Relaxed surfaces of Ti4N3 (C2/m)

Miller indices refer to the conventional cell with roughly a = 9.9 Å, b = 3.0 Å, c = 5.2 Å, beta = 100.0°. A slab's termination, or an adsorbate's site, needn't be the most stable one. Unless it was free, the lattice is the bulk crystal's, which may come from another functional.

A (101) slab (15 N and 20 Ti atoms), relaxed in r2SCAN:
35
Lattice="3.0007 0 0 0 12.0113 0 0 0 23.1253" pbc="T T F"
N 1.5 4.501 7.331
N 1.5 7.51 7.329
N 1.5 10.506 7.296
Ti 0 3.159 7.466
Ti 0 6.087 7.498
Ti 0 8.983 7.542
Ti 0 11.831 7.458
N 0 0.042 9.457
Ti 1.5 1.539 9.526
N 0 3.033 9.459
Ti 1.5 4.52 9.487
N 0 6.017 9.493
Ti 1.5 7.435 9.503
Ti 1.5 10.613 9.487
Ti 0 0.027 11.509
N 1.5 1.512 11.571
Ti 0 2.953 11.553
Ti 0 6.14 11.572
N 1.5 7.58 11.554
Ti 0 9.065 11.617
N 1.5 10.552 11.563
Ti 1.5 1.658 13.622
N 0 3.075 13.632
Ti 1.5 4.572 13.638
Ti 1.5 7.553 13.599
Ti 1.5 10.49 13.638
N 0 6.06 13.666
N 0 9.05 13.668
Ti 0 0.109 15.583
Ti 0 3.005 15.627
Ti 0 5.933 15.66
Ti 0 9.273 15.667
N 1.5 1.583 15.796
N 1.5 4.591 15.795
N 1.5 10.597 15.83

A (201) slab (12 N and 16 Ti atoms), relaxed in r2SCAN:
28
Lattice="3.0007 0 0 1.5003 7.8053 0 0 0 26.6978" pbc="T T F"
Ti 3.001 0.376 7.502
N 3.001 6.879 7.677
Ti 1.5 5.528 8.327
N 3.001 4.064 8.494
Ti 1.501 2.734 8.909
N 3.001 1.192 9.298
Ti 3.001 7.616 9.743
Ti 3.001 4.521 10.602
N 1.5 3.15 10.937
Ti 3.001 1.715 11.285
N 1.5 0.283 11.747
Ti 1.5 6.649 12.173
N 3.001 5.197 12.544
Ti 1.501 3.819 12.936
Ti 1.5 0.754 13.761
N 1.5 7.182 14.154
Ti 3.001 5.73 14.525
N 1.5 4.291 14.951
Ti 3.001 2.858 15.413
N 1.5 1.424 15.76
Ti 3.001 0.053 16.095
Ti 1.5 4.763 16.955
N 3.001 3.381 17.4
Ti 1.5 1.84 17.789
N 3.001 0.509 18.204
Ti 3.001 6.851 18.371
N 1.5 5.5 19.021
Ti 3.001 4.198 19.196

A (001) slab (9 N and 12 Ti atoms), relaxed in r2SCAN:
21
Lattice="3.0007 0 0 1.5003 4.9518 0 0 0 28.5398" pbc="T T F"
Ti 3.001 1.885 7.493
N 1.5 3.163 7.908
Ti 3.001 4.475 8.586
N 3.001 0.935 9.201
Ti 1.5 2.281 9.89
N 3.001 3.652 10.466
Ti 1.5 4.948 11.05
Ti 3.001 2.925 12.422
N 1.5 4.222 13.009
Ti 1.5 0.612 13.671
N 3.001 1.977 14.27
Ti 1.5 3.341 14.869
N 3.001 4.682 15.531
Ti 3.001 1.028 16.118
Ti 3.001 3.957 17.489
N 3.001 0.301 18.074
Ti 1.5 1.672 18.649
N 3.001 3.018 19.339
Ti 1.5 4.43 19.954
N 1.5 0.79 20.631
Ti 3.001 2.068 21.046
